Relaxed point defects in Cu2HgSnSe4 (I-42m)

Each is one defect in a periodic cell, named by the atoms that it adds and removes. Nearby atoms may have rearranged, and its site needn't be the most stable one. Unless it was free, the lattice is the bulk crystal's, which may come from another functional.

Li in place of one Sn atom (Cu12Hg6LiSe24Sn5, charge -3), relaxed in r2SCAN:
48
Lattice="2.9321 -8.7962 -5.7412 2.9321 8.7962 -5.7412 8.7962 -2.9321 5.7412" pbc="T T T"
Hg 5.856 0.022 -11.436
Cu 5.795 -2.919 -8.586
Cu 8.759 0.029 -8.584
Cu 5.9 2.914 -8.586
Se 7.285 -4.42 -7.369
Se 10.286 -1.43 -7.372
Se 4.55 -1.295 -7.38
Se 7.18 1.323 -7.372
Se 4.43 4.417 -7.355
Hg 3.13 -2.767 -5.878
Hg 8.642 2.768 -5.871
Sn 5.855 -5.823 -5.744
Li 5.865 0.015 -5.712
Sn 5.859 5.843 -5.735
Hg 8.583 -2.768 -5.638
Hg 3.097 2.717 -5.637
Se 10.269 -4.406 -4.167
Se 7.288 -7.288 -4.144
Se 4.424 -4.415 -4.122
Se 13.117 -1.39 -4.102
Se 7.191 -1.319 -4.089
Se 4.54 1.327 -4.074
Se 10.293 1.427 -4.118
Se 7.298 4.422 -4.117
Se 4.443 7.265 -4.1
Cu 8.802 -5.86 -2.885
Cu 11.744 -2.975 -2.862
Cu 5.931 -2.942 -2.89
Cu 2.946 0.019 -2.89
Cu 8.797 -0.048 -2.896
Cu 5.832 2.926 -2.886
Cu 11.737 2.918 -2.866
Cu 8.79 5.856 -2.863
Se 7.407 1.523 -1.658
Se 10.231 -7.348 -1.601
Se 7.37 -4.396 -1.579
Se 4.353 -1.55 -1.641
Se 10.247 -1.52 -1.614
Se 1.492 1.508 -1.609
Se 10.222 4.341 -1.6
Hg 5.863 0.022 -0.063
Sn 8.773 -8.782 -0.017
Sn 8.823 -2.953 -0.008
Sn 8.779 2.921 0.037
Se 10.234 -4.373 1.63
Se 7.372 -1.514 1.608
Se 10.241 1.476 1.58
Cu 8.786 0.016 2.868

Li in place of one Sn atom (Cu12Hg6LiSe24Sn5, charge -1, atomic moments summing to 1.7 μB), relaxed in r2SCAN:
48
Lattice="2.9321 -8.7962 -5.7412 2.9321 8.7962 -5.7412 8.7962 -2.9321 5.7412" pbc="T T T"
Hg 5.851 0.01 -11.444
Cu 5.795 -2.925 -8.6
Se 7.279 -4.411 -7.365
Se 10.278 -1.43 -7.376
Se 4.528 -1.333 -7.39
Se 7.198 1.342 -7.387
Se 4.424 4.409 -7.358
Hg 3.09 -2.768 -5.854
Hg 8.649 2.772 -5.854
Sn 5.856 -5.847 -5.748
Li 5.855 0 -5.739
Sn 5.855 5.834 -5.738
Hg 8.627 -2.771 -5.643
Hg 3.077 2.744 -5.62
Se 10.268 -4.417 -4.164
Se 7.301 -7.289 -4.143
Se 4.432 -4.413 -4.128
Se 13.127 -1.401 -4.102
Se 7.206 -1.34 -4.076
Se 4.531 1.34 -4.07
Se 10.29 1.431 -4.122
Se 7.296 4.42 -4.119
Se 4.445 7.273 -4.102
Cu 5.843 -8.746 -2.853
Cu 8.808 -5.851 -2.873
Cu 11.736 -2.987 -2.862
Cu 5.933 -2.942 -2.882
Cu 8.807 -0.056 -2.895
Cu 2.951 0.032 -2.875
Cu 5.819 2.936 -2.881
Cu 11.744 2.917 -2.864
Cu 8.784 5.863 -2.869
Cu 2.981 -5.861 -2.843
Se 7.401 1.523 -1.653
Se 10.227 -7.352 -1.598
Se 7.362 -4.397 -1.585
Se 4.35 -1.546 -1.637
Se 10.258 -1.523 -1.614
Se 1.485 1.505 -1.618
Se 10.224 4.349 -1.616
Hg 5.879 0.009 -0.051
Sn 8.773 -8.789 -0.014
Sn 8.811 -2.948 -0.006
Sn 8.79 2.93 0.016
Se 10.235 -4.368 1.625
Se 7.373 -1.511 1.615
Se 10.232 1.477 1.581
Cu 8.783 0.027 2.876

Li in place of one Sn atom (Cu12Hg6LiSe24Sn5, charge +1), relaxed in r2SCAN:
48
Lattice="2.9321 -8.7962 -5.7412 2.9321 8.7962 -5.7412 8.7962 -2.9321 5.7412" pbc="T T T"
Cu 5.895 2.784 -8.709
Cu 5.82 -2.793 -8.641
Se 10.187 -1.41 -7.512
Se 4.963 -0.896 -7.512
Se 6.772 0.921 -7.527
Se 4.441 4.331 -7.441
Se 7.27 -4.317 -7.317
Sn 5.869 -5.842 -5.792
Hg 8.7 -2.706 -5.651
Hg 3.139 2.827 -5.592
Li 5.904 0.023 -5.38
Se 13.074 -1.374 -4.299
Se 4.468 7.211 -4.286
Se 7.253 -7.278 -4.141
Se 4.481 -4.488 -4.051
Se 10.333 -4.361 -4.123
Se 10.299 1.321 -4.093
Se 7.206 4.396 -4.093
Se 7.299 -1.403 -3.964
Se 4.482 1.413 -3.947
Cu 5.695 -8.718 -3.002
Cu 8.812 -5.816 -2.956
Cu 11.864 -2.968 -2.906
Cu 5.923 -2.933 -2.855
Cu 11.732 2.88 -2.894
Cu 8.81 -0.087 -2.751
Cu 2.958 0.042 -2.818
Cu 5.779 2.941 -2.748
Se 10.219 -7.344 -1.72
Se 10.194 4.331 -1.678
Se 7.37 -4.414 -1.625
Se 4.37 -1.543 -1.646
Se 10.365 -1.526 -1.574
Se 1.469 1.519 -1.631
Se 7.412 1.536 -1.59
Sn 8.69 -8.808 -0.164
Sn 2.941 -3.027 -0.112
Hg 11.699 5.837 -0.05
Sn 8.841 -2.912 -0.036
Hg 5.869 0.01 -0.03
Sn 8.823 2.963 0.039
Hg 11.435 -6.182 0.294
Hg 6.1 -5.656 0.284
Se 7.379 -1.521 1.599
Se 10.269 1.557 1.646
Se 10.221 -4.321 1.676
Cu 5.815 -2.93 2.821
Cu 8.828 0.025 2.821

Li in place of one Sn atom (Cu12Hg6LiSe24Sn5, charge -2, atomic moments summing to 0.9 μB), relaxed in r2SCAN:
48
Lattice="2.9321 -8.7962 -5.7412 2.9321 8.7962 -5.7412 8.7962 -2.9321 5.7412" pbc="T T T"
Hg 5.852 0.018 -11.429
Cu 5.768 -2.932 -8.593
Cu 8.75 0.043 -8.596
Cu 5.907 2.903 -8.586
Se 7.268 -4.413 -7.361
Se 10.272 -1.427 -7.373
Se 4.517 -1.32 -7.38
Se 7.174 1.312 -7.356
Se 4.428 4.395 -7.345
Hg 3.112 -2.77 -5.839
Sn 11.7 0.008 -5.754
Hg 8.625 2.756 -5.844
Sn 5.847 -5.838 -5.739
Li 5.848 -0.003 -5.722
Sn 5.846 5.827 -5.718
Hg 8.594 -2.755 -5.646
Hg 3.097 2.714 -5.626
Se 10.249 -4.419 -4.168
Se 7.287 -7.293 -4.142
Se 4.422 -4.424 -4.114
Se 13.11 -1.401 -4.095
Se 7.19 -1.338 -4.063
Se 10.288 1.419 -4.109
Se 7.288 4.411 -4.102
Se 4.431 7.261 -4.091
Se 4.53 1.321 -4.047
Cu 8.796 -5.861 -2.87
Cu 5.929 -2.953 -2.87
Cu 11.721 -2.997 -2.876
Cu 8.802 -0.064 -2.885
Cu 2.944 0.014 -2.862
Cu 5.813 2.925 -2.864
Cu 11.736 2.904 -2.85
Cu 8.779 5.854 -2.855
Se 10.224 -7.349 -1.59
Se 7.356 -4.414 -1.564
Se 4.342 -1.566 -1.62
Se 10.249 -1.538 -1.603
Se 1.48 1.501 -1.607
Se 7.404 1.516 -1.642
Se 10.221 4.34 -1.597
Sn 8.808 -2.967 0.005
Hg 5.865 0.006 -0.049
Sn 8.782 2.922 0.035
Se 10.227 -4.381 1.645
Se 7.366 -1.522 1.619
Se 10.227 1.461 1.584
Cu 8.772 0.019 2.882

Li in place of one Sn atom (Cu12Hg6LiSe24Sn5, atomic moments summing to 0.9 μB), relaxed in r2SCAN:
48
Lattice="2.9321 -8.7962 -5.7412 2.9321 8.7962 -5.7412 8.7962 -2.9321 5.7412" pbc="T T T"
Cu 5.856 -3.013 -8.618
Cu 5.799 3.01 -8.417
Se 4.475 -1.474 -7.466
Se 4.35 4.592 -7.369
Se 10.279 -1.474 -7.24
Se 6.65 1.599 -6.705
Hg 3.138 -2.916 -5.85
Hg 8.717 2.92 -5.761
Sn 5.852 -5.89 -5.747
Hg 14.618 -2.873 -5.678
Li 5.836 -0.599 -5.704
Sn 11.722 0.015 -5.704
Hg 3.003 2.862 -5.704
Hg 8.577 -2.938 -5.63
Se 5.103 1.613 -4.737
Se 10.289 -4.464 -4.158
Se 7.324 -7.261 -4.101
Se 4.402 -4.535 -4.066
Se 10.272 1.423 -4.099
Se 7.364 4.628 -4.1
Se 4.407 7.314 -4.078
Se 7.291 -1.468 -3.991
Se 13.141 -1.386 -4.036
Cu 6.221 -9.086 -3.174
Cu 5.96 3.022 -3.02
Cu 5.892 -3.023 -2.907
Cu 11.742 -3.007 -2.881
Cu 8.829 -0.07 -2.864
Cu 8.857 -5.862 -2.825
Cu 2.579 -0.319 -2.562
Se 4.395 -1.514 -1.668
Se 1.466 1.518 -1.659
Se 7.402 1.523 -1.7
Se 4.375 4.271 -1.682
Se 10.225 -7.396 -1.594
Se 7.355 -4.436 -1.595
Se 10.282 -1.561 -1.624
Se 10.21 4.405 -1.603
Hg 5.886 0.055 -0.066
Sn 2.917 -2.873 -0.002
Sn 8.786 -2.938 -0.016
Sn 8.79 2.923 -0.019
Se 10.208 -4.437 1.524
Se 7.384 -1.471 1.592
Se 10.242 1.452 1.552
Cu 8.714 -5.799 2.828
Cu 8.774 0.039 2.834
Cu 5.911 -2.811 2.937

Li in place of one Sn atom (Cu12Hg6LiSe24Sn5, charge +1), relaxed in HSE06:
48
Lattice="2.9321 -8.7962 -5.7412 2.9321 8.7962 -5.7412 8.7962 -2.9321 5.7412" pbc="T T T"
Cu 5.886 2.794 -8.713
Cu 5.824 -2.802 -8.648
Se 10.189 -1.413 -7.473
Se 5.01 -0.849 -7.539
Se 6.722 0.874 -7.543
Se 4.44 4.334 -7.404
Se 7.258 -4.314 -7.277
Sn 5.867 -5.853 -5.794
Hg 8.703 -2.717 -5.634
Hg 3.134 2.837 -5.576
Li 5.904 0.023 -5.379
Se 13.072 -1.374 -4.334
Se 4.467 7.21 -4.316
Se 7.251 -7.274 -4.172
Se 4.491 -4.492 -4.089
Se 10.345 -4.374 -4.149
Se 10.311 1.311 -4.149
Se 7.185 4.406 -4.129
Se 7.301 -1.391 -3.967
Se 4.481 1.415 -3.953
Cu 5.703 -8.728 -3.004
Cu 8.814 -5.821 -2.96
Cu 11.856 -2.965 -2.912
Cu 5.93 -2.929 -2.85
Cu 11.733 2.874 -2.901
Cu 2.962 0.046 -2.807
Cu 8.818 -0.086 -2.742
Cu 5.766 2.94 -2.731
Se 10.21 -7.357 -1.688
Se 10.191 4.326 -1.659
Se 7.389 -4.403 -1.588
Se 4.365 -1.551 -1.613
Se 1.47 1.523 -1.601
Se 7.417 1.544 -1.558
Se 10.37 -1.525 -1.538
Sn 8.701 -8.82 -0.173
Sn 2.929 -3.018 -0.116
Hg 11.694 5.83 -0.059
Sn 8.844 -2.906 -0.044
Hg 5.865 0.005 -0.029
Sn 8.829 2.967 0.027
Hg 11.407 -6.208 0.326
Hg 6.124 -5.612 0.329
Se 10.212 -4.311 1.638
Se 7.389 -1.53 1.564
Se 10.262 1.566 1.617
Cu 5.811 -2.932 2.814
Cu 8.831 0.021 2.818

Li in place of one Sn atom (Cu12Hg6LiSe24Sn5, atomic moments summing to 0.8 μB), relaxed in HSE06:
48
Lattice="2.9321 -8.7962 -5.7412 2.9321 8.7962 -5.7412 8.7962 -2.9321 5.7412" pbc="T T T"
Hg 5.841 -0.004 -11.427
Cu 5.785 -2.936 -8.602
Se 4.496 -1.368 -7.361
Se 7.253 -4.414 -7.323
Se 10.263 -1.429 -7.33
Se 7.198 1.341 -7.349
Se 4.423 4.399 -7.316
Hg 3.05 -2.792 -5.828
Li 5.826 -0.029 -5.753
Hg 8.65 2.771 -5.833
Sn 5.848 -5.875 -5.743
Sn 11.698 -0.003 -5.749
Sn 5.849 5.821 -5.729
Hg 8.645 -2.8 -5.628
Hg 3.05 2.76 -5.6
Se 7.289 -7.287 -4.162
Se 10.27 -4.446 -4.182
Se 4.439 -4.433 -4.15
Se 7.208 -1.351 -4.078
Se 13.116 -1.405 -4.119
Se 4.524 1.344 -4.076
Se 10.294 1.42 -4.143
Se 7.279 4.42 -4.139
Se 4.444 7.259 -4.122
Cu 5.839 -8.743 -2.851
Cu 8.804 -5.856 -2.858
Cu 11.725 -3.004 -2.864
Cu 5.927 -2.945 -2.875
Cu 8.813 -0.069 -2.887
Cu 2.953 0.04 -2.857
Cu 5.805 2.934 -2.866
Cu 11.746 2.915 -2.855
Cu 8.77 5.865 -2.868
Cu 2.986 -5.861 -2.832
Se 10.206 -7.371 -1.56
Se 7.358 -4.396 -1.555
Se 4.335 -1.557 -1.593
Se 10.253 -1.549 -1.573
Se 1.477 1.502 -1.582
Se 7.396 1.515 -1.61
Se 10.213 4.345 -1.583
Sn 8.792 -2.957 0.008
Hg 5.871 -0.005 -0.035
Sn 8.793 2.926 0.006
Se 10.224 -4.361 1.602
Se 7.372 -1.522 1.59
Se 10.21 1.477 1.564
Cu 8.774 0.024 2.889

Li in place of one Sn atom (Cu12Hg6LiSe24Sn5, charge -1, atomic moments summing to 1.7 μB), relaxed in HSE06:
48
Lattice="2.9321 -8.7962 -5.7412 2.9321 8.7962 -5.7412 8.7962 -2.9321 5.7412" pbc="T T T"
Hg 5.847 0.007 -11.443
Cu 5.792 -2.926 -8.608
Se 4.531 -1.337 -7.367
Se 7.197 1.34 -7.368
Se 7.264 -4.412 -7.326
Se 10.285 -1.423 -7.339
Se 4.429 4.417 -7.326
Hg 3.069 -2.779 -5.856
Hg 8.656 2.781 -5.858
Sn 5.858 -5.86 -5.747
Li 5.849 -0.004 -5.74
Sn 5.856 5.834 -5.739
Hg 8.641 -2.777 -5.64
Hg 3.068 2.756 -5.614
Se 7.296 -7.276 -4.175
Se 4.447 -4.429 -4.163
Se 10.28 -4.436 -4.197
Se 10.303 1.425 -4.157
Se 7.286 4.434 -4.153
Se 13.119 -1.392 -4.131
Se 7.204 -1.337 -4.089
Se 4.536 1.342 -4.086
Se 4.457 7.268 -4.135
Cu 5.849 -8.741 -2.851
Cu 8.814 -5.853 -2.87
Cu 11.737 -2.997 -2.863
Cu 5.933 -2.946 -2.883
Cu 8.814 -0.061 -2.897
Cu 2.95 0.038 -2.873
Cu 5.812 2.942 -2.879
Cu 8.785 5.866 -2.872
Cu 2.985 -5.858 -2.841
Se 10.215 -7.364 -1.562
Se 7.374 -4.384 -1.56
Se 4.342 -1.549 -1.603
Se 10.255 -1.535 -1.58
Se 1.489 1.514 -1.584
Se 7.402 1.525 -1.621
Se 10.217 4.345 -1.587
Hg 5.874 0.004 -0.05
Sn 8.774 -8.788 -0.016
Sn 8.806 -2.944 -0.003
Sn 8.791 2.931 0.007
Se 10.216 1.487 1.549
Se 10.228 -4.354 1.586
Se 7.384 -1.517 1.578
Cu 8.815 -5.875 2.875
Cu 8.78 0.028 2.88

Li in place of one Sn atom (Cu12Hg6LiSe24Sn5, charge -2, atomic moments summing to 0.9 μB), relaxed in HSE06:
48
Lattice="2.9321 -8.7962 -5.7412 2.9321 8.7962 -5.7412 8.7962 -2.9321 5.7412" pbc="T T T"
Hg 5.849 0.013 -11.424
Cu 5.763 -2.933 -8.597
Se 4.518 -1.315 -7.364
Se 7.255 -4.415 -7.321
Se 10.28 -1.423 -7.336
Se 7.169 1.304 -7.345
Se 4.434 4.401 -7.311
Hg 3.099 -2.776 -5.844
Sn 11.7 0.009 -5.757
Hg 8.622 2.756 -5.849
Sn 5.846 -5.843 -5.739
Li 5.848 -0.002 -5.725
Sn 5.848 5.827 -5.721
Hg 8.597 -2.755 -5.642
Hg 3.095 2.718 -5.616
Se 7.286 -7.278 -4.185
Se 4.434 -4.429 -4.158
Se 10.258 -4.437 -4.206
Se 13.1 -1.392 -4.127
Se 7.182 -1.329 -4.073
Se 4.539 1.314 -4.058
Se 10.303 1.412 -4.144
Se 7.279 4.428 -4.134
Se 4.446 7.252 -4.123
Cu 5.828 -8.748 -2.857
Cu 2.982 -5.89 -2.85
Cu 8.799 -5.863 -2.868
Cu 5.934 -2.958 -2.865
Cu 11.714 -3.005 -2.879
Cu 8.807 -0.068 -2.884
Cu 2.942 0.019 -2.857
Cu 5.809 2.928 -2.858
Cu 11.741 2.906 -2.851
Cu 8.784 5.859 -2.858
Se 10.211 -7.36 -1.553
Se 4.333 -1.572 -1.585
Se 10.244 -1.547 -1.564
Se 1.482 1.512 -1.566
Se 7.406 1.519 -1.607
Se 10.214 4.336 -1.566
Se 7.367 -4.409 -1.529
Hg 5.86 -0.001 -0.05
Sn 8.802 -2.969 0.005
Sn 8.785 2.922 0.028
Se 10.22 -4.367 1.606
Se 7.382 -1.528 1.581
Se 10.214 1.469 1.551
Cu 8.77 0.021 2.887

Li in place of one Sn atom (Cu12Hg6LiSe24Sn5, charge -3), relaxed in HSE06:
48
Lattice="2.9321 -8.7962 -5.7412 2.9321 8.7962 -5.7412 8.7962 -2.9321 5.7412" pbc="T T T"
Hg 5.852 0.019 -11.431
Cu 5.789 -2.924 -8.591
Cu 8.768 0.036 -8.588
Se 4.557 -1.29 -7.366
Se 7.173 1.313 -7.361
Se 7.276 -4.425 -7.325
Se 10.296 -1.425 -7.335
Se 4.438 4.425 -7.319
Hg 3.123 -2.765 -5.889
Hg 8.638 2.767 -5.877
Sn 5.855 -5.823 -5.744
Li 5.864 0.014 -5.712
Sn 5.86 5.842 -5.735
Hg 8.581 -2.764 -5.631
Hg 3.097 2.715 -5.626
Se 7.288 -7.274 -4.191
Se 4.436 -4.419 -4.168
Se 10.275 -4.421 -4.211
Se 10.308 1.419 -4.155
Se 7.29 4.439 -4.152
Se 13.106 -1.383 -4.136
Se 7.18 -1.311 -4.099
Se 4.547 1.32 -4.088
Se 4.456 7.257 -4.135
Cu 2.974 -5.879 -2.852
Cu 8.807 -5.86 -2.884
Cu 11.736 -2.985 -2.864
Cu 5.937 -2.95 -2.883
Cu 8.802 -0.052 -2.896
Cu 2.942 0.023 -2.888
Cu 5.827 2.929 -2.883
Cu 11.74 2.92 -2.867
Cu 8.795 5.861 -2.866
Se 10.219 -7.359 -1.561
Se 4.342 -1.558 -1.605
Se 10.241 -1.525 -1.571
Se 1.494 1.519 -1.565
Se 7.412 1.529 -1.622
Se 10.213 4.336 -1.565
Se 7.384 -4.393 -1.535
Hg 5.863 0.016 -0.066
Sn 8.775 -8.782 -0.02
Sn 8.823 -2.953 -0.01
Sn 8.779 2.92 0.038
Se 10.227 1.481 1.541
Se 10.224 -4.361 1.589
Se 7.388 -1.521 1.566
Cu 8.783 0.019 2.872
